Relaxed surfaces of Sb2Te3 (Pmma)

Miller indices refer to the conventional cell with roughly a = 12.2 Å, b = 4.2 Å, c = 13.1 Å. A slab's termination, or an adsorbate's site, needn't be the most stable one. Unless it was free, the lattice is the bulk crystal's, which may come from another functional.

A (001) slab (8 Sb and 12 Te atoms), relaxed in r2SCAN+D4:
20
Lattice="4.2124 0 0 0 12.2379 0 0 0 27.7865" pbc="T T F"
Te 2.106 9.178 7.128
Sb 0 9.178 9.041
Te 0 0.013 9.366
Te 0 6.106 9.366
Sb 2.106 6.141 11.387
Sb 2.106 12.216 11.387
Te 2.106 3.059 11.592
Te 2.106 9.178 11.716
Sb 0 3.059 13.756
Te 0 0 13.893
Te 0 6.119 13.893
Sb 0 9.178 14.03
Te 2.106 3.059 16.071
Te 2.106 9.178 16.194
Sb 2.106 0.022 16.4
Sb 2.106 6.097 16.4
Te 0 6.132 18.42
Te 0 12.225 18.42
Sb 0 3.059 18.746
Te 2.106 3.059 20.658

A (101) slab (32 Sb and 48 Te atoms), relaxed in r2SCAN+D4:
80
Lattice="8.4249 0 0 0 17.9198 0 0 0 32.1593" pbc="T T F"
Te 0 0.181 7.138
Te 2.096 3.846 7.719
Te 6.329 3.846 7.719
Te 0 7.507 8.368
Te 4.212 7.494 8.38
Sb 2.076 16.312 8.869
Sb 6.349 16.312 8.869
Sb 0 2.152 9.084
Sb 4.212 2.324 9.149
Te 2.097 11.25 9.187
Te 6.328 11.25 9.187
Sb 2.091 5.974 9.7
Sb 6.334 5.974 9.7
Te 0 14.719 9.975
Te 4.212 14.673 10.219
Sb 0 9.828 10.495
Sb 4.212 9.834 10.473
Te 2.113 0.488 10.795
Te 6.312 0.488 10.795
Te 4.212 4.071 11.406
Te 0 4.27 11.647
Te 2.123 7.903 12.346
Te 6.302 7.903 12.346
Sb 4.212 16.473 12.605
Sb 0 16.563 12.713
Te 0 11.691 12.945
Te 4.212 11.69 12.935
Sb 2.125 2.415 13.348
Sb 6.3 2.415 13.348
Sb 0 6.178 13.804
Sb 4.212 6.218 13.992
Te 2.093 15.095 13.965
Te 6.332 15.095 13.965
Sb 2.107 10.136 14.245
Sb 6.318 10.136 14.245
Te 0 0.88 14.693
Te 4.212 0.909 14.704
Te 2.092 4.565 15.37
Te 6.333 4.565 15.37
Te 4.212 8.273 16.021
Te 0 8.443 16.138
Te 2.12 12.151 16.789
Te 6.305 12.151 16.789
Te 0 15.806 17.455
Te 4.212 15.836 17.466
Sb 2.106 6.58 17.914
Sb 6.319 6.58 17.914
Te 2.12 1.62 18.194
Te 6.305 1.62 18.194
Sb 0 10.497 18.167
Sb 4.212 10.538 18.355
Sb 2.087 14.301 18.812
Sb 6.338 14.301 18.812
Te 0 5.026 19.225
Te 4.212 5.025 19.214
Sb 4.212 0.152 19.446
Sb 0 0.243 19.554
Te 2.09 8.812 19.814
Te 6.335 8.812 19.814
Te 4.212 12.445 20.512
Te 0 12.644 20.754
Te 2.1 16.227 21.365
Te 6.325 16.227 21.365
Sb 0 6.881 21.686
Sb 4.212 6.888 21.664
Te 0 2.043 21.94
Te 4.212 1.996 22.184
Sb 2.121 10.742 22.459
Sb 6.304 10.742 22.459
Te 2.116 5.465 22.972
Te 6.309 5.465 22.972
Sb 0 14.391 23.01
Sb 4.212 14.563 23.075
Sb 2.137 0.403 23.29
Sb 6.288 0.403 23.29
Te 0 9.222 23.779
Te 4.212 9.208 23.791
Te 2.116 12.87 24.441
Te 6.309 12.87 24.441
Te 4.212 16.534 25.021

A (201) slab (16 Sb and 24 Te atoms), relaxed in r2SCAN+D4 with the first 16 atoms held:
40
Lattice="4.2124 0 0 0 28.8993 0 0 0 27.32" pbc="T T F"
Sb 0 3.071 11.619
Sb 2.106 24.03 11.923
Sb 2.106 9.603 11.973
Te 2.106 0.68 12.736
Te 2.106 15.244 12.683
Te 0 7.75 12.794
Te 0 22.211 12.818
Sb 0 13.282 13.6
Sb 0 27.476 13.72
Te 0 4.108 14.526
Te 0 18.547 14.502
Te 2.106 11.178 14.584
Te 2.106 25.514 14.637
Sb 2.106 2.255 15.347
Sb 2.106 16.728 15.397
Sb 0 8.788 15.701
Te 2.106 27.105 7.149
Sb 0 25.149 8.127
Te 0 1.556 8.916
Te 0 16.175 9.128
Te 2.106 23.07 9.189
Sb 2.106 28.568 9.634
Sb 2.106 14.42 9.899
Sb 0 20.7 10.368
Te 0 26.249 10.719
Te 2.106 4.807 10.783
Te 0 11.971 11.109
Te 2.106 18.923 11.099
Te 2.106 21.835 16.221
Te 0 28.787 16.211
Te 2.106 7.052 16.537
Te 0 14.509 16.601
Sb 0 20.058 16.952
Sb 2.106 26.338 17.421
Sb 2.106 12.19 17.686
Te 2.106 17.688 18.131
Te 0 24.582 18.192
Te 0 10.303 18.404
Sb 0 15.609 19.193
Te 2.106 13.653 20.171

A (011) slab (24 Sb and 36 Te atoms), relaxed in r2SCAN+D4 with the first 20 atoms held:
60
Lattice="12.2379 0 0 0 13.7512 0 0 0 25.2529" pbc="T T F"
Sb 9.178 7.873 11.15
Te 0.013 8.15 11.239
Te 6.106 8.15 11.239
Te 3.059 1.431 11.29
Te 9.178 1.55 11.328
Sb 0.027 1.737 11.388
Sb 6.092 1.737 11.388
Te 9.178 5.387 12.563
Sb 3.059 12.326 12.583
Te 0 12.461 12.626
Te 6.119 12.461 12.626
Te 3.059 5.783 12.69
Sb 9.178 12.595 12.67
Sb 6.146 9.434 13.865
Sb 12.211 9.434 13.865
Te 3.059 9.62 13.925
Te 6.132 3.021 14.014
Te 12.225 3.021 14.014
Te 9.178 9.739 13.963
Sb 3.059 3.298 14.103
Te 3.209 2.934 7.181
Te 9.322 3.016 7.292
Te 0.032 9.656 7.257
Sb 9.511 9.361 7.385
Sb 6.083 2.95 7.524
Sb 12.196 3.021 7.553
Te 5.056 8.245 7.654
Te 6.094 0.272 8.443
Te 12.214 0.301 8.359
Sb 3.071 0.432 8.579
Sb 9.205 0.546 8.627
Te 9.25 6.805 8.559
Te 2.775 7.15 8.698
Sb 5.874 10.311 9.501
Te 9.109 10.956 9.728
Sb 12.185 10.726 9.917
Te 6.256 4.328 10.009
Te 0.086 4.355 10.048
Te 2.971 11.044 9.968
Sb 3.192 4.628 10.077
Sb 9.311 6.542 15.176
Te 0.137 6.842 15.244
Te 6.205 6.815 15.205
Te 9.09 0.126 15.285
Sb 6.066 0.444 15.336
Te 2.99 0.215 15.525
Sb 11.993 0.86 15.752
Te 8.894 4.02 16.555
Sb 3.086 10.625 16.626
Te 3.131 4.366 16.694
Sb 9.19 10.739 16.673
Te 12.213 10.898 16.81
Te 6.095 10.869 16.894
Te 11.175 2.926 17.599
Sb 6.078 8.149 17.7
Sb 12.202 8.221 17.729
Sb 3.392 1.809 17.868
Te 6.151 1.514 17.996
Te 3.203 8.154 17.961
Te 9.328 8.237 18.072

A (112) slab (32 Sb and 48 Te atoms), relaxed in r2SCAN+D4 with the first 29 atoms held:
80
Lattice="12.9426 0 0 2.742 15.3235 0 0 0 27.8046" pbc="T T F"
Te 3.578 2.381 11.483
Sb 14.974 12.155 11.592
Te 7.169 4.902 11.856
Te 10.735 6.966 11.942
Sb 5.635 14.685 11.977
Te 14.326 9.382 12.251
Sb 6.446 2.142 12.493
Te 4.949 11.8 12.552
Te 8.528 14.288 12.901
Te 9.364 1.453 13.249
Sb 7.868 11.111 13.309
Te 12.93 3.871 13.55
Sb 11.421 13.891 13.825
Te 3.578 6.287 13.86
Te 7.144 8.351 13.945
Sb 12.283 1.098 14.209
Te 10.735 10.872 14.319
Sb 2.893 3.6 14.556
Sb 10.05 7.582 14.648
Te 14.314 13.253 14.602
Te 2.207 0.31 14.885
Sb 13.603 10.085 14.995
Te 5.798 2.831 15.259
Te 9.364 4.896 15.344
Sb 4.264 12.615 15.379
Te 12.955 7.311 15.654
Sb 5.075 0.072 15.895
Te 3.578 9.73 15.955
Te 7.157 12.218 16.303
Te 9.74 12.539 7.21
Te 13.333 15.114 7.437
Sb 2.062 5.177 7.606
Te 1.491 2.447 7.666
Te 4.937 4.784 7.925
Sb 5.727 7.553 7.971
Sb 12.392 11.958 8.041
Sb 2.935 14.419 8.324
Te 8.422 7.058 8.418
Te 12.068 9.112 8.641
Sb 4.126 1.579 8.794
Te 2.768 11.615 8.892
Te 6.323 14.07 9.081
Sb 7.903 4.345 9.174
Te 7.147 1.197 9.391
Te 10.712 3.624 9.569
Sb 9.148 13.359 9.825
Sb 9.964 0.856 10.134
Te 1.286 5.94 10.212
Te 4.794 8.324 10.508
Te 8.422 10.531 10.586
Sb 13.492 3.196 10.791
Te 12.11 12.92 10.754
Te 12.88 0.017 11.031
Sb 4.247 5.648 11.196
Sb 11.364 9.657 11.258
Te 10.757 14.677 16.585
Sb 6.537 8.965 16.695
Te 11.572 1.762 16.801
Sb 10.26 11.803 17.146
Te 2.225 4.135 17.248
Te 5.776 6.293 17.26
Sb 13.792 14.045 17.442
Sb 1.329 1.433 17.832
Te 9.501 8.688 17.755
Te 12.967 11.195 18.1
Sb 9.129 5.283 18.165
Te 3.54 13.449 18.303
Sb 12.379 7.881 18.37
Te 4.499 0.562 18.704
Sb 2.982 10.239 18.716
Sb 6.632 13.118 18.962
Te 11.743 5.285 19.154
Te 8.664 2.735 19.412
Te 2.431 7.55 19.567
Te 5.852 9.837 19.803
Sb 5.239 7.057 19.898
Te 10.605 0.811 20.112
Te 9.294 12.277 20.063
Sb 8.918 9.541 20.394
Te 13.1 1.832 20.493

A (211) slab (32 Sb and 48 Te atoms), relaxed in r2SCAN+D4:
80
Lattice="13.7512 0 0 -2.5808 14.6316 0 0 0 27.6232" pbc="T T F"
Sb 0.11 12.837 7.33
Te 9.213 9.489 7.467
Te 10.707 2.296 7.567
Sb 4.143 2.591 7.666
Te 12.494 6.071 7.975
Te 9.031 6.808 7.958
Sb 2.923 9.678 7.997
Te 11.227 13.327 8.014
Sb 6.155 6.695 8.463
Te 1.562 2.834 8.587
Te 0.19 10.245 8.611
Te 2.769 7.029 9.019
Sb 10.578 0.02 9.269
Te 1.601 14.323 9.321
Sb 11.906 3.83 9.556
Te 5.709 4 9.555
Sb 10.559 10.814 9.687
Te 4.265 11.099 9.994
Sb 0.017 7.406 10.15
Sb 1.545 0.447 10.428
Te 8.06 0.357 10.479
Te 6.956 7.743 10.87
Sb 2.89 4.459 11.032
Te 9.432 4.464 10.954
Te 8.174 11.604 10.969
Sb 1.588 11.871 11.199
Te 12.267 1.009 11.403
Te 10.974 8.266 11.402
Sb 4.407 8.526 11.746
Te 0.121 5.108 12.011
Te -1.27 12.372 12.124
Te 2.951 1.942 12.535
Sb 9.231 1.842 12.592
Te 1.31 9.153 12.725
Sb 9.436 13.152 13.017
Sb 10.777 5.773 13.19
Te 4.195 5.888 13.265
Te 2.972 13.239 13.348
Sb -1.475 9.714 13.515
Te 6.757 2.584 13.723
Te 5.704 9.85 13.9
Sb 0.185 2.72 14.108
Te 6.908 13.826 14.275
Te 8.266 6.546 14.358
Sb 1.683 6.661 14.433
Sb 0.444 13.913 14.606
Te 11.151 3.281 14.898
Sb 3.23 10.592 15.031
Te 9.51 10.491 15.089
Te 13.73 0.062 15.499
Te 12.34 7.326 15.612
Sb 8.054 3.908 15.877
Te 1.487 4.167 16.221
Te 0.194 11.425 16.22
Sb 10.872 0.562 16.424
Sb 9.571 7.975 16.591
Te 4.287 0.829 16.654
Te 3.029 7.97 16.669
Te 5.505 4.691 16.753
Te 4.401 12.077 17.144
Sb 10.916 11.987 17.195
Sb 12.444 5.028 17.473
Te 8.196 1.335 17.629
Sb 1.902 1.62 17.936
Te 6.752 8.433 18.069
Sb 0.555 8.604 18.068
Te 8.279 12.743 18.302
Sb 1.883 12.414 18.354
Te 9.692 5.405 18.604
Te 12.271 2.188 19.013
Te 10.899 9.599 19.036
Sb 6.306 5.739 19.16
Sb 9.538 2.756 19.626
Te -0.033 6.363 19.648
Te -1.347 13.739 19.61
Te 3.429 5.626 19.665
Sb 8.318 9.843 19.958
Te 1.754 10.138 20.057
Te 3.248 2.945 20.156
Sb 9.77 14.228 20.293

A (100) slab (8 Sb and 12 Te atoms), relaxed in r2SCAN+D4 with the first 10 atoms held:
20
Lattice="4.2124 0 0 0 13.0901 0 0 0 23.4856" pbc="T T F"
Te 0 0 10.199
Sb 2.106 2.502 10.172
Te 0 4.529 10.213
Te 0 8.561 10.186
Sb 2.106 10.588 10.227
Sb 0 0.141 13.259
Te 2.106 2.307 13.259
Te 2.106 6.337 13.259
Sb 0 8.27 13.259
Te 2.106 10.909 13.259
Te 2.106 2.22 7.319
Te 2.106 10.819 7.3
Sb 0 12.955 7.336
Sb 0 4.893 7.366
Te 2.106 6.822 7.405
Te 0 0.038 16.108
Sb 2.106 2.726 16.14
Te 0 4.639 16.075
Te 0 8.652 16.244
Sb 2.106 10.712 16.16

A (212) slab (32 Sb and 48 Te atoms), relaxed in r2SCAN+D4 with the first 30 atoms held:
80
Lattice="14.8575 0 0 4.7773 14.8158 0 0 0 26.41" pbc="T T F"
Sb 17.115 11.37 10.947
Sb 3.605 4.641 11.325
Sb 10.989 4.656 11.298
Te 15.92 8.849 11.575
Te 2.389 1.625 11.672
Te 9.817 1.625 11.672
Te 8.492 9.217 11.77
Sb 5.949 13.425 12.019
Sb 13.423 13.41 12.047
Sb 7.297 6.696 12.397
Te 4.788 10.811 12.623
Te 12.195 10.818 12.61
Te 6.103 3.552 12.694
Te 13.532 3.663 12.753
Sb 4.909 0.688 13.139
Sb 12.337 0.937 13.271
Te 8.492 12.778 13.657
Te 15.92 12.889 13.716
Te 2.378 5.63 13.787
Te 9.828 5.623 13.8
Sb 14.726 9.745 14.013
Sb 1.217 3.016 14.391
Sb 8.601 3.031 14.363
Te 13.532 7.224 14.64
Te 0 0 14.738
Te 7.429 0 14.738
Te 6.103 7.592 14.835
Sb 11.034 11.785 15.112
Sb 18.418 11.8 15.085
Sb 4.909 5.071 15.463
Sb 2.046 4.428 7.235
Te 12.788 9.176 7.306
Te 1.208 1.795 7.463
Te 8.456 1.298 7.598
Te 7.248 8.988 7.661
Sb 4.703 12.997 8.215
Sb 6.112 6.57 8.367
Sb 13.173 6.568 8.405
Te 4.75 3.434 8.473
Te 18.241 10.563 8.481
Te 12.19 3.393 8.553
Te 11.146 10.68 8.892
Sb 10.699 0.623 9.097
Sb 3.503 0.91 9.113
Sb 9.517 8.381 9.304
Te 8.457 5.221 9.423
Te 15.82 5.503 9.613
Te 7.147 12.551 9.569
Te 14.539 12.551 9.596
Sb 7.221 2.459 9.894
Sb 14.513 2.746 10.033
Te 18.431 14.462 10.438
Te 4.738 7.286 10.748
Te 10.856 14.45 10.735
Te 12.198 7.23 10.911
Te 9.825 9.211 15.499
Te 11.168 1.991 15.675
Te 17.285 9.155 15.662
Te 3.593 1.979 15.972
Sb 7.511 13.695 16.377
Sb 14.802 13.982 16.516
Te 7.484 3.89 16.814
Te 14.876 3.89 16.841
Te 6.204 10.937 16.797
Te 13.567 11.22 16.987
Sb 12.507 8.059 17.106
Sb 13.744 0.716 17.297
Sb 6.547 1.003 17.313
Te 10.877 5.76 17.518
Te 3.783 5.878 17.929
Te 9.833 13.048 17.857
Te 17.273 13.006 17.937
Sb 8.85 9.873 18.005
Sb 15.911 9.87 18.043
Sb 2.463 3.444 18.195
Te 14.776 7.453 18.749
Te 8.79 0.328 18.812
Te 5.958 14.646 18.947
Te 9.235 7.265 19.104
Sb 5.12 12.013 19.175
